Relaxed structures from a DFT study of O on P's site in In4AsP3 (P-43m)

They can include metastable forms and reference structures, such as a clean host or a free molecule. Learned potentials proposed many of the starting structures, and made any amorphous part.

A periodic cell (As12In48OP35, charge -1), relaxed in r2SCAN+rVV10:
96
Lattice="5.9341 11.8683 5.9341 5.9341 5.9341 -11.8683 -5.9341 11.8683 -5.9341" pbc="T T T"
As 0.142 17.997 -17.6
In 1.64 19.64 -15.978
P 0.007 14.847 -14.844
P 2.941 23.679 -14.844
In 1.532 16.327 -13.408
In 4.456 13.319 -13.325
As -0.018 17.916 -11.999
P 2.933 20.786 -11.961
P 2.969 8.891 -11.857
As 0.003 11.887 -11.879
P 2.983 14.849 -11.892
As 5.929 11.765 -11.777
In 1.513 13.414 -10.386
In 4.471 16.292 -10.389
In -1.48 16.37 -10.448
In 1.539 19.33 -10.423
In 4.403 22.211 -10.43
In 4.348 10.296 -10.219
P 0.011 14.897 -8.957
P 2.99 17.809 -8.954
P -0.001 8.906 -8.907
P -2.965 11.879 -8.904
P 2.926 11.92 -8.886
P 5.961 14.822 -8.921
P 0.019 20.778 -8.945
P 5.943 20.776 -8.931
P 2.973 23.732 -8.944
O 5.228 9.157 -8.67
In 7.302 9.858 -7.983
In 4.346 7.602 -7.54
In -1.483 13.407 -7.49
In 1.556 16.303 -7.473
In 7.463 16.287 -7.459
In 4.43 19.317 -7.474
In 1.516 22.235 -7.472
In 4.422 25.247 -7.478
In 1.488 10.39 -7.436
In 4.497 13.323 -7.427
In 7.441 22.229 -7.442
As 6.087 11.665 -6.18
P 2.977 2.978 -5.955
P -2.901 14.847 -5.975
P 2.996 14.81 -5.966
As 0.074 17.839 -5.954
As 5.923 17.791 -5.968
P 2.983 20.783 -5.951
P -2.961 8.897 -5.934
P 2.931 8.937 -5.912
As -0.016 11.884 -5.934
P 8.937 14.849 -5.944
In 7.435 13.279 -4.57
In 4.505 10.41 -4.523
In -1.476 16.349 -4.479
In 4.428 16.281 -4.45
In 10.414 16.349 -4.462
In 7.41 19.3 -4.452
In 1.521 7.418 -4.434
In -1.475 10.322 -4.42
In 1.517 13.385 -4.44
In 1.529 19.36 -4.402
In 4.428 22.245 -4.434
P 0.011 2.971 -2.961
P -2.957 5.93 -2.964
P 2.99 5.934 -2.978
P -2.896 11.838 -2.976
P 3.012 11.864 -3.02
P -0.002 14.837 -2.991
P 5.964 14.783 -3.048
P 2.981 17.796 -2.977
P 8.904 17.821 -3.002
P 0.023 8.85 -2.948
P 0.026 20.814 -2.909
In 7.447 16.275 -1.562
In 1.538 4.419 -1.499
In 4.466 7.451 -1.536
In 1.563 10.347 -1.547
In -1.476 13.355 -1.489
In 4.446 13.374 -1.539
In 1.503 16.286 -1.53
In -1.534 19.281 -1.542
In 4.426 19.308 -1.514
In 1.498 22.332 -1.405
P 3.003 8.894 -0.011
As 0.077 11.852 -0.01
As 5.948 11.87 -0.012
P 2.988 14.836 -0.023
As 0.01 17.805 -0.02
As 5.947 17.78 -0.024
In 1.546 7.416 1.497
In 4.45 10.363 1.515
In 1.552 13.373 1.515
In 7.45 13.392 1.5
In 4.433 16.288 1.503
In 1.508 19.307 1.506
P 3.018 11.881 2.998
In 4.497 13.36 4.495

A periodic cell (As6In24OP17, charge -1), relaxed in r2SCAN+rVV10:
48
Lattice="-5.9341 -5.9341 5.9341 -5.9341 5.9341 5.9341 -5.9341 0 -11.8683" pbc="T T T"
P -8.907 0.092 -8.86
In -7.31 2.043 -7.968
In -10.383 -1.415 -7.384
As -6.024 0.241 -6.196
P -8.916 2.948 -6.023
P -8.882 -2.922 -5.941
As -11.919 -5.784 -5.807
As -12.011 -0.166 -5.739
In -7.372 -1.363 -4.585
In -10.4 1.498 -4.495
In -10.276 -4.321 -4.311
In -13.512 -1.808 -4.087
P -5.938 -2.923 -3.081
P -8.9 0.002 -3.042
P -2.972 0.025 -2.987
P -11.872 2.991 -2.992
O -11.158 -3.216 -2.729
In -7.411 -4.402 -1.558
In -10.262 -1.643 -1.628
In -7.475 1.529 -1.557
In -4.444 -1.498 -1.548
In -13.394 1.516 -1.547
In -10.392 4.507 -1.53
In -16.363 -1.398 -1.409
As -11.855 -0.103 -0.149
P -8.846 -2.977 0.004
As -5.975 0.011 -0.033
P -8.929 2.997 -0.038
In -10.377 -4.462 1.419
In -13.393 -1.552 1.422
In -10.39 1.468 1.41
In -7.449 -1.482 1.517
In -4.469 1.513 1.497
In -7.45 4.402 1.528
In -1.57 -1.454 1.555
P -11.874 -2.982 2.897
P -14.766 -0.022 2.934
P -8.934 0.027 2.949
P -5.943 -2.905 2.996
P -5.96 2.964 3.047
In -7.489 -4.358 4.44
In -10.416 -1.492 4.381
In -7.456 1.442 4.518
P -8.995 -2.93 5.905
As -11.889 0.011 5.93
P -8.923 3.003 5.937
In -10.407 1.559 7.441
P -8.998 0.058 8.912

A periodic cell (As12In48OP35, charge -1), relaxed in r2SCAN+rVV10:
96
Lattice="5.9341 11.8683 5.9341 5.9341 5.9341 -11.8683 -5.9341 11.8683 -5.9341" pbc="T T T"
In 1.619 19.378 -16.132
P 2.968 11.872 -14.818
P -0.001 14.866 -14.822
In 4.425 25.241 -13.37
In 4.445 13.292 -13.271
In 1.457 16.366 -13.319
As -0.152 18.016 -12.067
As -0.024 11.898 -11.867
P 2.95 14.85 -11.873
P 3.03 20.728 -11.829
As 5.961 6.05 -11.743
As 5.815 11.687 -11.671
In -1.504 16.419 -10.452
In 7.405 13.313 -10.381
In 1.475 13.422 -10.352
In 4.437 16.283 -10.369
In 1.465 19.261 -10.431
In 4.443 22.234 -10.354
In 7.447 25.27 -10.331
In 4.329 10.048 -10.018
P 3.019 6.012 -8.894
P 0.023 8.914 -8.892
P -2.977 11.887 -8.886
P 2.904 11.913 -8.907
P 5.944 14.819 -8.906
P -0.05 14.914 -8.927
P 2.958 17.799 -8.934
P 8.928 17.808 -8.871
P 0.013 20.763 -8.921
P 5.931 20.762 -8.901
P 2.961 23.74 -8.914
O 6.669 8.64 -8.649
In 4.59 7.954 -7.946
In 7.546 10.198 -7.526
In 4.426 13.342 -7.467
In 1.526 16.29 -7.452
In 4.405 19.31 -7.454
In 1.507 22.225 -7.451
In 4.406 25.269 -7.454
In 1.503 10.409 -7.397
In -1.524 13.422 -7.442
In 7.44 16.293 -7.448
In 10.359 19.344 -7.395
In 7.413 22.245 -7.439
As 5.97 11.752 -6.053
P 3.022 8.898 -6.006
As 5.909 17.789 -5.953
P 8.852 20.789 -5.952
P 2.956 2.994 -5.939
As 0.011 5.936 -5.944
P -2.967 8.913 -5.922
As -0.043 11.887 -5.905
P 2.982 14.814 -5.941
P 8.907 14.84 -5.936
P -2.968 14.873 -5.899
As 0.048 17.827 -5.932
P 2.976 20.788 -5.923
In 1.569 7.451 -4.473
In 4.43 10.342 -4.466
In 7.424 13.319 -4.503
In 7.433 19.29 -4.451
In -1.478 10.311 -4.382
In 1.523 13.362 -4.427
In -1.453 16.315 -4.437
In 4.421 16.288 -4.431
In 10.339 16.328 -4.411
In 1.523 19.343 -4.395
In 4.437 22.243 -4.402
P 2.998 11.857 -2.972
P 0.026 14.831 -2.961
P 5.959 14.819 -3.002
P -2.948 17.783 -2.978
P 2.98 17.808 -2.953
P 0.003 2.981 -2.946
P 2.946 5.937 -2.945
P 0.033 8.819 -2.935
P -2.902 11.82 -2.912
P 0.016 20.805 -2.916
In 7.474 16.334 -1.551
In 4.444 7.438 -1.521
In 1.544 10.323 -1.52
In -1.453 13.351 -1.481
In 4.449 13.379 -1.513
In 1.518 16.302 -1.493
In 4.44 19.335 -1.506
In 1.462 4.466 -1.445
In 1.49 22.311 -1.425
P 2.976 8.86 0.019
As 0.061 11.836 0.011
As 5.94 11.862 0.01
P 2.985 14.837 0.007
As 0.018 17.817 0.016
In 4.424 10.354 1.52
In 1.531 13.375 1.525
In 7.441 13.403 1.515
In 4.437 16.311 1.518

A periodic cell (As6In24OP17, charge +1), relaxed in HSE06:
48
Lattice="-5.9341 -5.9341 5.9341 -5.9341 5.9341 5.9341 -5.9341 0 -11.8683" pbc="T T T"
P -8.844 0.066 -8.921
In -7.324 1.635 -7.56
As -5.909 0.069 -6.006
P -8.849 2.987 -5.972
As -11.889 -5.864 -5.873
P -8.948 -2.946 -5.907
As -11.853 -0.064 -5.884
In -7.425 -1.468 -4.485
In -10.339 1.51 -4.459
In -10.48 -4.292 -4.314
In -13.254 -1.627 -4.305
O -11.861 -2.961 -2.973
P -8.95 -0.059 -3
P -2.966 0.014 -2.971
P -11.867 2.962 -2.972
P -14.785 -0.061 -2.942
P -5.96 2.966 -2.949
In -10.48 -1.629 -1.642
In -7.414 -4.418 -1.522
In -16.308 -1.469 -1.457
In -4.42 -1.522 -1.53
In -13.395 1.51 -1.484
In -7.474 1.464 -1.513
In -10.351 4.415 -1.513
P -8.95 -2.982 -0.071
As -11.881 -0.065 -0.06
As -5.929 -0.011 -0.015
P -8.901 2.952 -0.005
In -10.365 -4.407 1.515
In -13.402 -1.467 1.53
In -7.454 -1.524 1.459
In -10.345 1.454 1.474
In -4.452 1.518 1.514
In -7.445 4.412 1.523
P -5.907 -2.968 2.938
P -11.857 2.964 2.905
P -8.9 -0.043 2.963
P -14.891 0.068 2.978
P -5.942 2.963 3.021
In -7.434 -4.406 4.412
In -4.399 -1.468 4.395
In -10.348 -1.525 4.465
In -7.456 1.455 4.453
As -11.87 -0.011 5.941
P -8.9 2.953 5.931
P -8.851 -2.981 5.995
In -10.326 1.464 7.439
In -7.446 4.417 7.436

A periodic cell (As6In24OP17, net moment 1 μB), relaxed in HSE06:
48
Lattice="-5.9341 -5.9341 5.9341 -5.9341 5.9341 5.9341 -5.9341 0 -11.8683" pbc="T T T"
P -8.846 0.044 -8.908
In -7.303 1.661 -7.605
In -10.327 -1.486 -7.459
As -5.926 0.061 -6.017
P -8.854 2.957 -5.977
As -11.856 -5.876 -5.882
P -8.925 -2.972 -5.919
As -11.866 -0.077 -5.886
In -7.427 -1.475 -4.492
In -10.337 1.493 -4.463
In -10.48 -4.274 -4.288
In -13.238 -1.672 -4.278
O -11.854 -2.98 -2.98
P -14.786 -0.055 -2.968
P -8.933 -0.057 -2.994
P -2.958 0.003 -2.981
P -11.858 2.954 -2.98
P -5.945 2.958 -2.977
In -10.483 -1.674 -1.683
In -7.425 -4.429 -1.529
In -16.288 -1.478 -1.469
In -4.419 -1.53 -1.536
In -13.38 1.493 -1.498
In -7.459 1.466 -1.531
In -10.349 4.425 -1.525
P -8.928 -2.973 -0.063
As -11.848 -0.073 -0.075
As -5.922 -0.014 -0.017
P -8.894 2.951 -0.019
In -10.352 -4.424 1.487
In -13.389 -1.483 1.495
In -7.441 -1.533 1.469
In -10.347 1.454 1.463
In -4.423 1.506 1.506
In -7.432 4.402 1.511
P -5.905 -2.978 2.95
P -14.866 0.04 2.949
P -11.857 2.956 2.906
P -8.892 -0.036 2.956
P -5.926 2.955 3.004
In -7.431 -4.424 4.423
In -10.346 -1.535 4.44
In -7.436 1.453 4.45
As -11.861 -0.014 5.929
P -8.889 2.954 5.927
P -8.856 -2.973 5.972
In -10.324 1.468 7.439
In -7.433 4.425 7.433

A periodic cell (As6In24OP17, charge -1), relaxed in HSE06:
48
Lattice="-5.9341 -5.9341 5.9341 -5.9341 5.9341 5.9341 -5.9341 0 -11.8683" pbc="T T T"
In -7.445 1.925 -7.868
In -10.412 -1.486 -7.38
As -6.022 0.203 -6.178
P -8.859 -2.95 -5.955
P -8.95 2.936 -5.953
As -11.882 -5.824 -5.812
As -12.006 -0.211 -5.726
In -7.378 -1.398 -4.572
In -10.415 1.458 -4.473
In -10.28 -4.294 -4.313
In -13.38 -1.923 -4.011
O -11.213 -2.974 -2.977
P -8.866 0.005 -3.038
P -2.98 -0.013 -2.995
P -11.873 2.962 -2.977
In -10.252 -1.645 -1.673
In -4.434 -1.539 -1.544
In -13.373 1.477 -1.526
In -7.437 1.511 -1.548
In -10.388 4.471 -1.527
In -16.336 -1.442 -1.421
As -11.82 -0.123 -0.132
P -8.855 -3.004 -0.025
As -5.952 -0.014 -0.028
P -8.911 2.97 -0.034
In -10.383 -4.466 1.42
In -13.386 -1.543 1.434
In -10.363 1.445 1.428
In -7.432 -1.526 1.502
In -1.547 -1.481 1.544
In -4.444 1.485 1.511
In -7.436 4.38 1.53
P -11.859 -2.979 2.909
P -14.788 -0.017 2.943
P -11.867 2.972 2.862
P -5.949 -2.979 2.992
P -8.902 -0.018 2.955
P -3.012 0.001 3.01
P -5.944 2.932 3.046
In -7.483 -4.426 4.45
In -10.36 -1.539 4.413
In -13.321 1.487 4.394
In -7.426 1.4 4.522
P -8.932 -2.975 5.943
As -11.852 -0.026 5.943
P -8.899 2.957 5.934
In -10.354 1.5 7.465
P -8.926 -0.015 8.922

A periodic cell (As6In24OP17, charge +3), relaxed in HSE06:
48
Lattice="-5.9341 -5.9341 5.9341 -5.9341 5.9341 5.9341 -5.9341 0 -11.8683" pbc="T T T"
P -8.754 0.097 -8.999
In -7.274 1.33 -7.335
P -8.758 -2.907 -6.109
P -8.897 2.892 -6.074
As -5.969 -0.074 -5.663
In -10.117 -4.601 -4.936
In -10.313 1.467 -4.429
In -7.499 -1.622 -4.299
In -4.394 1.475 -4.295
P -11.771 3.032 -3.057
P -9.023 -0.143 -2.925
P -2.941 -0.056 -2.934
P -5.998 2.899 -2.888
P -9.895 -4.925 -2.459
O -11.06 -3.776 -2.074
In -13.291 1.525 -1.708
In -4.445 -1.54 -1.514
In -7.57 1.425 -1.475
In -7.566 -4.298 -1.399
In -10.502 4.55 -1.448
In -10.271 -1.685 -1.314
As -11.896 -0.004 -0.09
P -8.975 3.019 -0.077
As -5.92 0.016 -0.038
P -8.839 -2.925 0.288
In -13.067 -1.886 1.178
In -4.406 1.526 1.441
In -10.374 1.527 1.472
In -7.479 4.403 1.465
In -7.36 -1.368 1.604
P -5.865 -2.916 2.934
P -5.941 2.94 2.878
P -8.928 0.062 2.965
P -11.897 2.884 3.009
In -7.402 -4.384 4.308
In -4.31 -1.447 4.288
In -10.433 -1.439 4.359
In -7.443 1.559 4.39
P -8.941 -2.983 5.792
As -5.825 0.032 5.824
As -5.957 5.876 5.771
As -11.976 -0.001 5.872
P -8.895 2.967 5.915
In -7.754 -1.165 6.984
In -10.437 1.533 7.332
In -7.412 4.412 7.375
P -8.929 0.037 8.818
In -10.354 -1.553 10.208

A periodic cell (As6In24OP17, charge -3), relaxed in HSE06:
48
Lattice="-5.9341 -5.9341 5.9341 -5.9341 5.9341 5.9341 -5.9341 0 -11.8683" pbc="T T T"
In -7.434 -1.454 -10.322
P -8.933 -0.036 -8.834
In -7.007 1.743 -8.066
In -10.329 -1.588 -7.408
P -8.741 2.881 -6.123
As -5.983 0.071 -6.02
P -8.899 -3.049 -5.883
As -11.839 -0.043 -5.882
As -11.744 -5.836 -5.751
In -7.436 -1.473 -4.508
In -10.26 1.602 -4.533
In -4.422 1.435 -4.434
In -13.438 -1.362 -4.269
In -10.379 -4.193 -3.908
P -5.982 -2.996 -2.967
P -8.913 0.024 -3.044
P -5.92 2.941 -2.972
P -11.836 2.953 -2.99
P -2.958 -0.028 -2.895
O -12.543 -1.965 -2.509
In -10.426 -1.874 -2.098
In -7.489 -4.472 -1.491
In -4.464 -1.556 -1.498
In -13.319 1.489 -1.456
In -7.483 1.5 -1.527
In -10.36 4.428 -1.475
In -16.268 -1.475 -1.393
As -11.705 -0.14 -0.171
P -9 -2.983 -0.057
As -5.981 -0.018 0.011
P -8.913 2.933 0.052
In -13.321 -1.525 1.363
In -7.553 -1.548 1.483
In -10.451 1.434 1.485
In -4.441 1.443 1.575
In -7.443 4.39 1.562
P -6.05 -2.954 3.007
P -14.763 -0.116 2.957
P -8.934 -0.009 3
P -5.925 2.958 3.042
In -10.352 -1.562 4.478
In -7.441 1.46 4.478
In -7.408 -4.484 4.55
As -11.873 -0.019 5.974
P -8.9 2.967 5.962
P -8.868 -2.974 6.057
In -10.442 1.58 7.477
P -9.018 0.13 8.961

A periodic cell (As6In24OP17, charge -2, net moment 1 μB), relaxed in HSE06:
48
Lattice="-5.9341 -5.9341 5.9341 -5.9341 5.9341 5.9341 -5.9341 0 -11.8683" pbc="T T T"
In -7.521 1.89 -7.844
As -6.029 0.202 -6.18
P -8.868 -2.953 -5.966
P -8.983 2.948 -5.926
As -11.912 -5.819 -5.81
As -12.008 -0.183 -5.763
In -7.385 -1.396 -4.577
In -10.441 1.469 -4.465
In -4.462 1.462 -4.504
In -10.331 -4.239 -4.321
In -13.187 -2.062 -4.058
P -14.795 -0.102 -2.996
P -8.857 0.034 -3.035
P -2.996 -0.029 -3
P -11.902 2.955 -2.966
O -11.026 -2.964 -2.857
In -7.422 -4.428 -1.55
In -10.182 -1.594 -1.59
In -7.443 1.538 -1.551
In -4.45 -1.547 -1.539
In -13.403 1.455 -1.543
In -10.401 4.479 -1.541
In -16.337 -1.41 -1.425
As -11.842 -0.119 -0.117
P -8.83 -3.002 0.036
As -5.976 -0.022 -0.031
P -8.928 2.981 -0.036
In -10.371 1.437 1.432
In -13.411 -1.542 1.452
In -1.571 -1.507 1.535
In -4.46 1.489 1.479
In -7.435 4.401 1.496
In -7.409 -1.537 1.553
P -11.858 -2.964 2.911
P -14.817 0.005 2.929
P -11.877 2.972 2.858
P -5.928 -3.02 3.002
P -8.888 0.006 2.967
P -3.059 -0.037 2.979
P -5.939 2.977 3.008
In -7.518 -4.43 4.442
In -10.358 -1.528 4.411
In -4.488 -1.493 4.484
In -7.379 1.446 4.493
P -8.944 -2.965 5.934
As -11.858 -0.001 5.912
P -8.913 2.943 5.918
In -10.319 1.454 7.474

A periodic cell (As6In24OP17, charge +2, net moment 1 μB), relaxed in HSE06:
48
Lattice="-5.9341 -5.9341 5.9341 -5.9341 5.9341 5.9341 -5.9341 0 -11.8683" pbc="T T T"
P -8.74 0.085 -8.968
In -10.222 -1.496 -7.551
In -7.247 1.366 -7.304
P -8.736 -2.98 -6.101
P -8.849 2.931 -6.068
As -11.754 0.014 -6.047
As -5.962 -0.113 -5.673
In -9.888 -4.849 -4.915
In -10.271 1.478 -4.475
In -7.516 -1.639 -4.303
In -4.463 1.524 -4.311
P -11.739 3.037 -3.096
P -6.096 3.002 -2.992
P -9.019 -0.138 -2.926
P -2.969 -0.018 -2.946
P -9.907 -4.917 -2.428
O -11.067 -3.764 -2.041
In -13.217 1.526 -1.715
In -4.441 -1.545 -1.526
In -7.535 1.469 -1.522
In -10.46 4.545 -1.481
In -7.556 -4.33 -1.409
In -10.279 -1.696 -1.305
As -11.909 -0.049 -0.093
As -5.926 0.018 -0.057
P -8.969 3.008 -0.075
P -8.821 -2.938 0.283
In -13.493 -1.458 1.434
In -10.398 1.501 1.436
In -4.393 1.495 1.443
In -7.501 4.424 1.464
In -7.37 -1.361 1.6
P -5.956 2.925 2.845
P -5.861 -2.913 2.927
P -8.947 0.054 2.969
P -11.893 2.872 3.002
In -7.381 -4.393 4.316
In -10.47 -1.483 4.336
In -4.428 4.326 4.272
In -7.439 1.543 4.38
P -8.943 -2.991 5.787
As -11.953 -0.005 5.884
P -8.882 2.968 5.91
In -7.761 -1.168 6.989
In -10.411 1.527 7.345
In -7.393 4.432 7.362
P -8.915 0.028 8.84
As -11.846 -0.062 11.7

A periodic cell (As6In24OP17, charge +1), relaxed in DD-RSH-CAM:
48
Lattice="-5.9341 -5.9341 5.9341 -5.9341 5.9341 5.9341 -5.9341 0 -11.8683" pbc="T T T"
P -8.838 0.076 -8.922
In -7.317 1.643 -7.563
As -5.904 0.075 -6.01
P -8.848 2.987 -5.973
As -11.889 -5.855 -5.868
P -8.954 -2.944 -5.902
As -11.857 -0.074 -5.88
In -7.421 -1.462 -4.493
In -10.338 1.505 -4.466
In -10.483 -4.285 -4.306
In -13.251 -1.637 -4.296
O -11.862 -2.965 -2.975
P -8.956 -0.066 -2.999
P -2.967 0.014 -2.968
P -11.866 2.955 -2.973
P -14.778 -0.059 -2.943
P -5.967 2.971 -2.946
In -10.491 -1.64 -1.65
In -7.415 -4.416 -1.523
In -16.308 -1.459 -1.451
In -4.422 -1.527 -1.529
In -13.396 1.514 -1.475
In -7.479 1.457 -1.518
In -10.351 4.412 -1.515
P -8.955 -2.979 -0.072
As -11.875 -0.067 -0.064
As -5.927 -0.009 -0.017
P -8.899 2.95 -0.005
In -10.367 -4.404 1.52
In -13.402 -1.461 1.525
In -7.453 -1.527 1.453
In -10.344 1.447 1.472
In -4.458 1.524 1.516
In -7.446 4.412 1.523
P -5.901 -2.963 2.934
P -11.858 2.964 2.897
P -8.9 -0.052 2.965
P -14.892 0.069 2.976
P -5.944 2.969 3.032
In -7.432 -4.401 4.408
In -4.394 -1.463 4.391
In -10.348 -1.532 4.47
In -7.455 1.447 4.456
As -11.873 -0.011 5.94
P -8.899 2.952 5.932
P -8.847 -2.98 5.998
In -10.324 1.458 7.44
In -7.444 4.418 7.437

A periodic cell (As6In24OP17, net moment 1 μB), relaxed in DD-RSH-CAM:
48
Lattice="-5.9341 -5.9341 5.9341 -5.9341 5.9341 5.9341 -5.9341 0 -11.8683" pbc="T T T"
P -8.842 0.047 -8.905
In -7.296 1.671 -7.614
In -10.325 -1.485 -7.459
As -5.929 0.066 -6.022
P -8.851 2.954 -5.98
As -11.853 -5.871 -5.877
P -8.929 -2.976 -5.916
As -11.868 -0.083 -5.88
In -7.429 -1.474 -4.495
In -10.335 1.493 -4.463
In -10.487 -4.264 -4.278
In -13.231 -1.683 -4.267
O -11.854 -2.98 -2.98
P -14.782 -0.059 -2.969
P -8.937 -0.061 -2.992
P -2.957 0.003 -2.98
P -11.858 2.952 -2.98
P -5.947 2.959 -2.977
In -10.49 -1.684 -1.693
In -7.427 -4.427 -1.531
In -16.286 -1.476 -1.467
In -4.419 -1.532 -1.538
In -13.381 1.493 -1.497
In -7.461 1.465 -1.533
In -10.349 4.425 -1.526
P -8.932 -2.97 -0.067
As -11.845 -0.078 -0.081
As -5.921 -0.013 -0.017
P -8.895 2.951 -0.02
In -10.352 -4.422 1.487
In -13.392 -1.481 1.495
In -7.442 -1.535 1.468
In -10.347 1.452 1.462
In -4.421 1.508 1.508
In -7.432 4.4 1.513
P -14.87 0.044 2.946
P -11.859 2.956 2.902
P -5.904 -2.977 2.95
P -8.892 -0.037 2.956
P -5.925 2.955 3.008
In -7.43 -4.422 4.423
In -10.345 -1.537 4.441
In -7.435 1.45 4.452
As -11.862 -0.014 5.928
P -8.889 2.954 5.927
P -8.851 -2.97 5.976
In -10.321 1.467 7.441
In -7.433 4.426 7.435

A periodic cell (As6In24OP17, charge -1), relaxed in DD-RSH-CAM:
48
Lattice="-5.9341 -5.9341 5.9341 -5.9341 5.9341 5.9341 -5.9341 0 -11.8683" pbc="T T T"
P -8.932 0.012 -8.845
In -7.4 1.924 -7.867
In -10.407 -1.484 -7.384
As -6.016 0.206 -6.184
P -8.939 2.92 -5.965
P -8.871 -2.956 -5.948
As -11.888 -5.817 -5.804
As -12.003 -0.218 -5.72
In -7.381 -1.396 -4.579
In -10.41 1.46 -4.471
In -10.311 -4.276 -4.293
In -13.337 -1.926 -4.01
O -11.261 -2.975 -2.977
P -8.876 -0.008 -3.034
P -2.977 -0.01 -2.995
P -11.872 2.961 -2.975
In -10.285 -1.666 -1.691
In -4.433 -1.539 -1.546
In -13.381 1.478 -1.527
In -7.445 1.508 -1.55
In -10.381 4.47 -1.53
In -16.331 -1.434 -1.412
As -11.828 -0.133 -0.14
P -8.865 -2.999 -0.036
As -5.949 -0.012 -0.027
P -8.91 2.971 -0.032
In -10.378 -4.464 1.424
In -13.396 -1.547 1.434
In -10.367 1.437 1.42
In -7.437 -1.527 1.498
In -4.436 1.49 1.514
In -7.431 4.376 1.535
In -1.551 -1.482 1.551
P -11.86 -2.98 2.911
P -14.796 -0.007 2.936
P -11.866 2.975 2.852
P -5.945 -2.978 2.985
P -8.903 -0.013 2.954
P -5.94 2.931 3.057
In -7.485 -4.418 4.448
In -10.357 -1.539 4.415
In -13.322 1.493 4.388
In -7.426 1.398 4.526
As -11.855 -0.024 5.941
P -8.9 2.961 5.934
P -8.918 -2.96 5.956
In -10.347 1.496 7.465
P -8.913 -0.03 8.911

A periodic cell (As6In24OP17, charge +3), relaxed in DD-RSH-CAM:
48
Lattice="-5.9341 -5.9341 5.9341 -5.9341 5.9341 5.9341 -5.9341 0 -11.8683" pbc="T T T"
P -8.746 0.106 -9
In -7.266 1.343 -7.341
P -8.753 -2.903 -6.113
P -8.897 2.896 -6.076
As -11.754 0.027 -6.04
As -5.97 -0.072 -5.663
In -10.116 -4.596 -4.937
In -10.307 1.467 -4.43
In -7.5 -1.625 -4.295
In -4.395 1.478 -4.292
P -11.762 3.035 -3.06
P -9.033 -0.151 -2.924
P -2.94 -0.057 -2.932
P -6.006 2.898 -2.883
P -9.899 -4.921 -2.459
O -11.061 -3.775 -2.077
In -13.288 1.53 -1.714
In -4.445 -1.544 -1.516
In -7.578 1.419 -1.479
In -10.496 4.555 -1.454
In -7.569 -4.304 -1.404
In -10.283 -1.694 -1.317
As -11.905 -0.003 -0.09
P -8.976 3.02 -0.082
As -5.919 0.018 -0.042
P -8.838 -2.924 0.288
In -13.087 -1.871 1.197
In -4.405 1.527 1.442
In -10.373 1.525 1.466
In -7.481 4.401 1.465
In -7.36 -1.364 1.605
P -5.862 -2.913 2.934
P -5.942 2.938 2.877
P -8.928 0.066 2.967
P -11.894 2.877 3.008
In -7.4 -4.383 4.307
In -4.304 -1.443 4.284
In -10.431 -1.442 4.357
In -7.441 1.558 4.395
P -8.938 -2.984 5.793
As -5.959 5.875 5.772
As -11.976 -0.004 5.87
P -8.896 2.965 5.918
In -7.74 -1.182 7.001
In -10.438 1.529 7.334
In -7.413 4.41 7.378
P -8.926 0.035 8.821
In -10.356 -1.553 10.207

A periodic cell (As6In24OP17, charge -3), relaxed in DD-RSH-CAM:
48
Lattice="-5.9341 -5.9341 5.9341 -5.9341 5.9341 5.9341 -5.9341 0 -11.8683" pbc="T T T"
In -7.436 -1.45 -10.318
P -8.918 -0.025 -8.814
In -7.015 1.767 -8.067
In -10.322 -1.597 -7.409
P -8.732 2.87 -6.134
As -5.994 0.089 -6.039
P -8.895 -3.06 -5.879
As -11.833 -0.056 -5.872
As -11.738 -5.837 -5.75
In -7.442 -1.464 -4.514
In -10.256 1.603 -4.534
In -4.425 1.438 -4.434
In -13.422 -1.379 -4.247
In -10.385 -4.196 -3.924
P -5.99 -2.989 -2.974
P -8.921 0.02 -3.037
P -5.922 2.941 -2.967
P -11.836 2.951 -2.994
P -2.96 -0.026 -2.895
O -12.53 -1.981 -2.51
In -10.442 -1.872 -2.092
In -7.497 -4.471 -1.499
In -4.467 -1.557 -1.5
In -13.314 1.483 -1.46
In -7.49 1.504 -1.524
In -10.362 4.429 -1.479
In -16.263 -1.479 -1.395
As -11.694 -0.148 -0.178
P -9.011 -2.978 -0.067
As -5.98 -0.015 0.014
P -8.919 2.939 0.058
In -13.318 -1.533 1.357
In -7.564 -1.545 1.48
In -10.454 1.435 1.488
In -4.434 1.442 1.583
In -7.441 4.391 1.565
P -14.768 -0.119 2.942
P -6.057 -2.948 3.006
P -8.936 -0.002 3.004
P -5.925 2.956 3.047
In -10.345 -1.566 4.482
In -7.437 1.455 4.487
In -7.409 -4.483 4.55
As -11.875 -0.016 5.97
P -8.898 2.97 5.963
P -8.859 -2.974 6.067
In -10.444 1.584 7.477
P -9.016 0.127 8.957

A periodic cell (As6In24OP17, charge -2, net moment 1 μB), relaxed in DD-RSH-CAM:
48
Lattice="-5.9341 -5.9341 5.9341 -5.9341 5.9341 5.9341 -5.9341 0 -11.8683" pbc="T T T"
P -8.93 -0.032 -8.863
In -7.455 1.93 -7.891
In -10.391 -1.501 -7.376
As -6.037 0.208 -6.19
P -8.888 -2.973 -5.917
P -8.933 2.919 -5.948
As -11.884 -5.853 -5.828
As -11.992 -0.201 -5.741
In -7.389 -1.401 -4.574
In -10.398 1.459 -4.461
In -10.413 -4.228 -4.269
In -13.28 -1.962 -4.024
P -14.811 -0.06 -2.965
P -8.871 -0.01 -3.014
P -2.982 -0.022 -3.01
P -11.864 2.952 -2.975
O -11.328 -2.921 -2.897
In -10.299 -1.631 -1.637
In -7.438 1.516 -1.553
In -4.434 -1.543 -1.55
In -13.397 1.496 -1.523
In -10.387 4.482 -1.537
In -16.319 -1.459 -1.432
As -11.85 -0.103 -0.102
P -8.856 -2.984 -0.013
As -5.944 -0.017 -0.03
P -8.916 2.977 -0.037
In -10.383 -4.468 1.413
In -10.365 1.444 1.432
In -13.418 -1.537 1.467
In -7.421 -1.531 1.521
In -1.551 -1.522 1.529
In -4.412 1.479 1.508
In -7.42 4.386 1.507
P -11.844 -2.972 2.913
P -14.835 0.028 2.923
P -11.865 2.978 2.854
P -5.923 -2.995 2.992
P -8.89 -0.001 2.959
P -5.926 2.938 3.011
In -7.48 -4.44 4.437
In -10.337 -1.54 4.417
In -13.346 1.507 4.376
In -7.383 1.415 4.5
P -8.898 -2.971 5.949
As -11.851 -0.004 5.918
P -8.901 2.937 5.905
In -10.32 1.481 7.471
